Relaxed structures: P-4m2 CdZnTe2(112) [zincblende (110)] on I-42d CuInSe2(101)

2 cells of CdZnTe2(112) on 3 of CuInSe2(101), with [02-1] along [1-3-1]; the film is strained by +3.5% and −2.9% in the plane and −0.8% along its normal. The learned potential PET-MAD placed the film on the substrate, for up to three pairs of terminations. DFT then relaxed up to 6 Å on each side of the interface, with the rest of the substrate held and the rest of the film rigid, and the same atoms of each slab alone.

The interface (20 Cd, 30 Cu, 30 In, 60 Se, 40 Te and 20 Zn atoms), relaxed in r2SCAN+rVV10:
200
Lattice="8.6791 6.4874 0 -8.6791 6.4874 0 0 0 60.48" pbc="T T F"
Se 1.609 2.059 6.797
Se -1.284 8.546 6.797
Se 4.502 8.546 6.797
Cu 0.001 0.68 7.571
Cu -2.892 7.167 7.571
Cu 2.894 7.167 7.571
Cu 0.295 3.376 8.165
Cu -2.598 9.863 8.165
Cu 3.188 9.863 8.165
Se -4.482 5.729 8.344
Se 1.304 5.729 8.344
Se 7.09 5.729 8.344
In -5.903 7.874 8.989
In -0.117 7.874 8.989
In 5.669 7.874 8.989
Se -1.355 3.284 9.803
Se -4.248 9.772 9.803
Se 1.538 9.772 9.803
In -2.915 5.309 10.393
In 2.871 5.309 10.393
In -0.022 11.796 10.393
Se -7.224 7.289 11.195
Se -1.438 7.289 11.195
Se 4.348 7.289 11.195
Cu 0 2.654 11.687
Cu -2.893 9.141 11.687
Cu 2.893 9.141 11.687
Se -4.514 4.598 12.334
Se 1.272 4.598 12.334
Se -1.621 11.085 12.334
Cu -5.786 6.542 12.981
Cu 0 6.542 12.981
Cu 5.786 6.542 12.981
Se -1.446 1.922 13.472
Se -4.34 8.409 13.472
Se 1.446 8.409 13.472
In -2.893 3.944 14.276
In 2.893 3.944 14.276
In 0 10.431 14.276
Se -7.058 5.888 14.924
Se -1.272 5.888 14.924
Se 4.514 5.888 14.924
In 0 1.345 15.571
In -2.893 7.833 15.571
In 2.893 7.833 15.571
Se -4.34 3.368 16.375
Se 1.446 3.368 16.375
Se -1.446 9.855 16.375
Cu -5.786 5.234 16.866
Cu 0 5.234 16.866
Cu 5.786 5.234 16.866
Se -4.514 7.178 17.513
Se 1.272 7.178 17.513
Se 7.058 7.178 17.513
Cu -2.893 2.635 18.16
Cu 2.893 2.635 18.16
Cu 0 9.123 18.16
Se -1.447 4.502 18.651
Se 4.34 4.502 18.651
Se 1.446 10.989 18.651
In 0 0.037 19.455
In -2.893 6.524 19.455
In 2.893 6.524 19.455
Se 1.621 1.981 20.102
Se -1.272 8.469 20.102
Se 4.514 8.469 20.102
In 0 3.926 20.75
In -2.893 10.413 20.75
In 2.893 10.413 20.75
Se -4.34 5.948 21.553
Se 1.447 5.948 21.553
Se 7.233 5.948 21.553
Cu -5.786 7.814 22.044
Cu 0 7.814 22.044
Cu 5.786 7.814 22.044
Se -1.621 3.271 22.692
Se 4.165 3.271 22.692
Se 1.272 9.759 22.692
Cu -2.893 5.216 23.339
Cu 2.893 5.216 23.339
Cu 0 11.703 23.339
Se -7.233 7.082 23.83
Se -1.446 7.082 23.83
Se 4.339 7.082 23.83
In 0 2.617 24.634
In -2.893 9.104 24.634
In 2.893 9.104 24.634
Se -4.165 4.561 25.281
Se 1.621 4.561 25.281
Se -1.272 11.049 25.281
In -5.786 6.506 25.929
In 0 6.506 25.929
In 5.786 6.506 25.929
Se -1.457 2.054 26.725
Se -4.348 8.523 26.749
Se 1.451 8.535 26.721
Cu 2.919 3.929 27.213
Cu -0.046 10.346 27.23
Cu -3.011 3.833 27.294
Se -7.387 5.781 27.84
Se -1.726 5.834 27.763
Se 4.143 5.905 27.853
Cu 0.103 1.301 28.38
Cu 2.885 7.857 28.533
Cu -2.942 7.747 28.576
Se 1.455 3.207 28.984
Se -1.538 9.663 28.985
Se 4.372 9.636 29.217
In -0.062 5.254 29.651
In 5.84 5.323 29.731
In -5.881 5.165 29.878
Se 1.491 7.152 30.328
Se 7.565 7.165 30.334
Se -4.252 7.116 30.546
In 2.931 2.784 31.073
In -0.165 9.012 31.11
In -2.626 2.636 31.218
Se -1.429 4.864 31.791
Se 4.589 4.624 31.866
Se 1.362 10.967 31.937
Cd 8.563 6.448 33.012
Zn -4.072 6.882 33.165
Te -1.879 8.362 33.426
Te -6.472 8.088 33.509
Te 2.33 7.829 33.578
Cd 0.038 6.292 33.732
Zn 4.248 6.191 33.789
Te 6.263 7.947 33.78
Te -4.204 4.997 35.256
Cd 2.232 9.717 35.596
Zn -1.896 9.744 35.741
Te 0.033 11.488 35.661
Zn -2.273 3.258 35.755
Te 4.524 4.628 35.826
Cd 2.177 3.159 35.864
Te -0.103 4.733 35.979
Te -2.115 1.591 37.829
Cd -4.3 6.326 37.78
Te -2.064 8.063 37.793
Cd 4.298 6.454 37.943
Zn -0.012 12.917 37.885
Zn 0.038 6.501 37.968
Te 2.098 8.163 37.983
Te -6.564 7.988 38.082
Te 0.069 4.838 40.03
Te 0.069 11.325 40.03
Cd -2.189 3.184 40.123
Zn 2.152 3.2 40.125
Cd -2.189 9.671 40.123
Zn 2.152 9.687 40.125
Te -4.446 4.839 40.22
Te 4.233 4.839 40.22
Te -6.479 8.082 42.248
Te 2.2 8.082 42.248
Zn -4.396 6.443 42.343
Cd -0.059 6.428 42.341
Zn 4.283 6.443 42.343
Cd -0.059 12.915 42.341
Te -2.316 8.082 42.438
Te 6.363 8.082 42.438
Te -4.349 4.838 44.466
Te 4.33 4.838 44.466
Zn -2.266 3.2 44.561
Cd 2.071 3.184 44.559
Zn -2.266 9.687 44.561
Cd 2.071 9.671 44.559
Te -0.186 4.839 44.657
Te -0.186 11.326 44.657
Te -2.219 8.082 46.684
Te 6.46 8.082 46.684
Cd -4.477 6.428 46.777
Zn -0.136 6.443 46.779
Cd 4.202 6.428 46.777
Zn 8.543 6.443 46.779
Te 1.945 1.595 46.875
Te 1.945 8.082 46.875
Te -0.088 4.838 48.902
Te -0.089 11.325 48.902
Cd -2.347 3.184 48.995
Zn 1.994 3.2 48.997
Cd -2.347 9.671 48.995
Zn 1.994 9.687 48.997
Te -4.603 4.84 49.108
Te 4.076 4.84 49.108
Te 2.021 1.54 51.069
Te 2.021 8.028 51.069
Cd -0.226 6.337 51.324
Cd 8.453 6.337 51.324
Zn -4.56 6.422 51.269
Zn 4.119 6.422 51.269
Te -2.468 8.053 51.284
Te 6.211 8.053 51.284
Zn -2.458 3.645 52.824
Cd 1.967 3.642 52.842
Zn -2.458 10.132 52.824
Cd 1.967 10.13 52.842
Te -4.472 5.083 53.526
Te 4.207 5.083 53.526
Te -0.354 4.835 53.696
Te -0.354 11.322 53.696

The strained slab of P-4m2 CdZnTe2(112) [zincblende (110)] alone (20 Cd, 40 Te and 20 Zn atoms), relaxed in r2SCAN+rVV10:
80
Lattice="8.6791 6.4874 0 -8.6791 6.4874 0 0 0 33.6" pbc="T T F"
Te -6.339 8.083 6.55
Te 2.341 8.085 6.552
Te -2.221 8.366 6.749
Te -2.221 1.878 6.75
Cd 0.013 0.429 7.428
Zn -4.233 6.918 7.449
Cd 0.014 6.919 7.433
Zn 4.445 6.918 7.45
Cd 2.221 3.151 8.878
Cd 2.22 9.636 8.88
Zn -2.123 3.203 9.014
Te -4.216 4.842 8.995
Te 4.464 4.843 8.997
Zn -2.123 9.69 9.013
Te -0.033 4.816 9.209
Te -0.031 11.302 9.206
Te -2.08 1.597 11.16
Te -2.079 8.085 11.159
Te 2.09 1.649 11.312
Zn -8.65 6.467 11.301
Cd -4.353 6.453 11.303
Zn 0.027 6.467 11.303
Cd 4.323 6.454 11.304
Te 2.085 8.134 11.314
Te 0.053 4.837 13.383
Te 0.053 11.324 13.383
Cd -2.206 3.183 13.476
Zn 2.135 3.198 13.479
Cd -2.206 9.67 13.476
Zn 2.135 9.686 13.479
Te -4.463 4.838 13.574
Te 4.216 4.838 13.574
Te -6.496 8.08 15.602
Te 2.183 8.08 15.602
Zn -4.413 6.442 15.697
Cd -0.076 6.427 15.694
Zn 4.266 6.442 15.697
Cd -0.076 12.914 15.694
Te -2.333 8.081 15.792
Te 6.346 8.081 15.792
Te -4.366 4.837 17.82
Te 4.313 4.837 17.82
Zn -2.283 3.198 17.915
Cd 2.055 3.183 17.913
Zn -2.283 9.686 17.915
Cd 2.055 9.67 17.913
Te -0.202 4.838 18.01
Te -0.202 11.325 18.01
Te -2.236 8.08 20.038
Te 6.443 8.08 20.038
Cd -4.494 6.427 20.131
Zn -0.153 6.442 20.133
Cd 4.185 6.426 20.131
Zn 8.527 6.442 20.133
Te 1.928 1.594 20.228
Te 1.928 8.081 20.228
Cd -2.364 3.183 22.349
Te -0.105 4.837 22.256
Cd -2.364 9.67 22.349
Te -0.105 11.324 22.256
Zn 1.978 3.198 22.351
Zn 1.978 9.686 22.351
Te -4.62 4.839 22.462
Te 4.059 4.839 22.462
Te 2.005 1.539 24.423
Te 2.005 8.027 24.423
Zn -4.577 6.421 24.623
Zn 4.102 6.421 24.623
Te -2.485 8.052 24.638
Te 6.194 8.052 24.638
Cd -0.243 6.336 24.677
Cd 8.436 6.335 24.677
Zn -2.475 3.643 26.177
Cd 1.95 3.641 26.196
Zn -2.475 10.131 26.177
Cd 1.95 10.128 26.196
Te -4.489 5.081 26.88
Te 4.19 5.081 26.88
Te -0.37 4.834 27.05
Te -0.37 11.321 27.05

The interface (20 Cd, 30 Cu, 30 In, 60 Se, 40 Te and 20 Zn atoms), relaxed in r2SCAN+rVV10:
200
Lattice="8.6791 6.4874 0 -8.6791 6.4874 0 0 0 60.48" pbc="T T F"
Se -4.401 5.8 6.77
Se 1.385 5.8 6.77
Se 7.171 5.8 6.77
Se -1.185 3.359 7.938
Se -4.078 9.846 7.938
Se 1.708 9.846 7.938
In -5.349 7.661 8.146
In 0.437 7.661 8.146
In 6.223 7.661 8.146
In -2.87 5.156 8.713
In 2.916 5.156 8.713
In 0.023 11.643 8.713
Se -7.359 7.267 9.673
Se -1.573 7.267 9.673
Se 4.214 7.267 9.673
Cu -0.144 2.715 9.995
Cu -3.037 9.202 9.995
Cu 2.749 9.202 9.995
Se -4.494 4.567 10.708
Se 1.292 4.567 10.708
Se -1.601 11.055 10.708
Cu -5.768 6.517 11.337
Cu 0.018 6.517 11.337
Cu 5.804 6.517 11.337
Se -1.458 1.921 11.864
Se -4.351 8.408 11.864
Se 1.434 8.408 11.864
In -2.893 3.944 12.659
In 2.893 3.944 12.659
In 0 10.431 12.659
Se -7.058 5.888 13.306
Se -1.272 5.888 13.306
Se 4.514 5.888 13.306
In 0 1.345 13.954
In -2.893 7.833 13.954
In 2.893 7.833 13.954
Se -4.34 3.368 14.757
Se 1.446 3.368 14.757
Se -1.446 9.855 14.757
Cu -5.786 5.234 15.248
Cu 0 5.234 15.248
Cu 5.786 5.234 15.248
Se -4.514 7.178 15.896
Se 1.272 7.178 15.896
Se 7.058 7.178 15.896
Cu -2.893 2.635 16.543
Cu 2.893 2.635 16.543
Cu 0 9.123 16.543
Se -1.447 4.502 17.034
Se 4.34 4.502 17.034
Se 1.446 10.989 17.034
In 0 0.037 17.838
In -2.893 6.524 17.838
In 2.893 6.524 17.838
Se 1.621 1.981 18.485
Se -1.272 8.469 18.485
Se 4.514 8.469 18.485
In 0 3.926 19.133
In -2.893 10.413 19.133
In 2.893 10.413 19.133
Se -4.34 5.948 19.936
Se 1.447 5.948 19.936
Se 7.233 5.948 19.936
Cu -5.786 7.814 20.427
Cu 0 7.814 20.427
Cu 5.786 7.814 20.427
Se -1.621 3.271 21.075
Se 4.165 3.271 21.075
Se 1.272 9.759 21.075
Cu -2.893 5.216 21.722
Cu 2.893 5.216 21.722
Cu 0 11.703 21.722
Se -7.233 7.082 22.213
Se -1.446 7.082 22.213
Se 4.339 7.082 22.213
In 0 2.617 23.017
In -2.893 9.104 23.017
In 2.893 9.104 23.017
Se -4.165 4.561 23.664
Se 1.621 4.561 23.664
Se -1.272 11.049 23.664
In -5.786 6.506 24.311
In 0 6.506 24.311
In 5.786 6.506 24.311
Se -1.446 2.041 25.115
Se -4.339 8.528 25.115
Se 1.447 8.528 25.115
Cu -2.893 3.907 25.606
Cu 2.893 3.907 25.606
Cu 0 10.395 25.606
Se -7.407 5.852 26.254
Se -1.621 5.852 26.254
Se 4.165 5.851 26.254
Cu 0.02 1.329 26.915
Cu -2.955 7.751 26.939
Cu 2.845 7.769 26.941
Se -1.433 9.578 27.348
Se 4.302 9.651 27.343
Se 1.515 3.148 27.446
In 0.072 5.186 28.122
In 5.845 5.156 28.11
In -5.806 5.17 28.196
Se 7.392 7.125 28.835
Se 1.689 7.069 28.933
Se -4.26 7.177 28.882
In -2.894 2.619 29.42
In -0.046 8.953 29.476
In 2.86 2.635 29.674
Se -1.57 4.779 30.083
Se 1.312 11.071 30.202
Se 4.556 4.592 30.283
Cu -2.516 6.963 30.439
Cu 3.259 6.553 30.671
Cu 8.498 6.371 30.838
Se 1.052 1.972 31.443
Se 4.346 8.52 31.458
Cu -2.084 10.753 31.539
Cu 3.046 10.42 31.62
Se -1.315 8.505 31.7
Cu -0.228 3.859 31.769
Te 3.096 5.605 33.339
Te -5.349 5.694 33.382
Te -1.015 12.184 33.377
Cd -2.954 7.092 33.487
Zn -7.43 7.238 33.567
Cd 5.349 7.257 33.641
Te -0.895 5.235 33.766
Zn 1.052 6.874 34.14
Cd 3.312 4.002 35.629
Te 1.08 9 35.585
Zn -1.07 10.549 35.579
Te 1.105 2.28 35.697
Cd -5.249 4.107 35.675
Te -3.078 8.843 35.696
Zn -0.991 3.846 35.948
Te 5.559 8.815 35.926
Te -1.06 12.061 37.781
Te -1.013 5.652 37.878
Zn -3.108 7.283 37.896
Cd 1.244 7.323 37.888
Te -5.165 5.608 38.041
Te 3.437 5.562 37.994
Cd -7.457 7.182 37.985
Zn 5.518 7.173 37.985
Te -3.156 8.845 40.044
Te 5.523 8.845 40.044
Zn -5.239 3.996 40.139
Cd -0.898 4.012 40.137
Zn 3.44 3.996 40.139
Cd -0.898 10.499 40.137
Te 1.359 2.357 40.235
Te 1.359 8.844 40.235
Te -5.287 5.601 42.262
Te 3.393 5.601 42.262
Zn -7.37 7.24 42.357
Zn 1.309 7.24 42.357
Cd -3.028 7.255 42.355
Cd 5.651 7.255 42.355
Te -0.771 5.6 42.453
Te -0.771 12.088 42.453
Te 1.262 2.358 44.48
Te 1.262 8.845 44.48
Cd -5.158 4.012 44.573
Zn -0.821 3.996 44.575
Cd 3.521 4.012 44.573
Zn -0.821 10.483 44.575
Te -2.901 2.357 44.671
Te -2.901 8.844 44.671
Te -0.868 5.601 46.698
Te -0.868 12.089 46.698
Zn -2.951 7.24 46.794
Zn 5.728 7.24 46.794
Cd -7.289 7.255 46.791
Cd 1.39 7.255 46.791
Te -5.032 5.6 46.889
Te 3.647 5.6 46.889
Te -2.998 2.358 48.916
Te -2.999 8.845 48.916
Zn -5.081 3.996 49.012
Cd -0.74 4.012 49.009
Zn 3.598 3.996 49.012
Cd -0.74 10.499 49.009
Te 1.516 2.356 49.122
Te 1.516 8.843 49.122
Te -5.108 5.655 51.083
Te 3.571 5.655 51.083
Te -0.619 5.63 51.298
Zn -7.206 7.261 51.283
Cd -2.861 7.346 51.338
Zn 1.473 7.261 51.283
Cd 5.818 7.346 51.338
Te -0.619 12.117 51.298
Zn -0.629 3.551 52.838
Zn -0.629 10.038 52.838
Cd 3.625 3.553 52.856
Cd 3.625 10.041 52.856
Te 1.385 2.113 53.54
Te 1.385 8.6 53.54
Te -2.733 2.361 53.71
Te -2.734 8.848 53.71
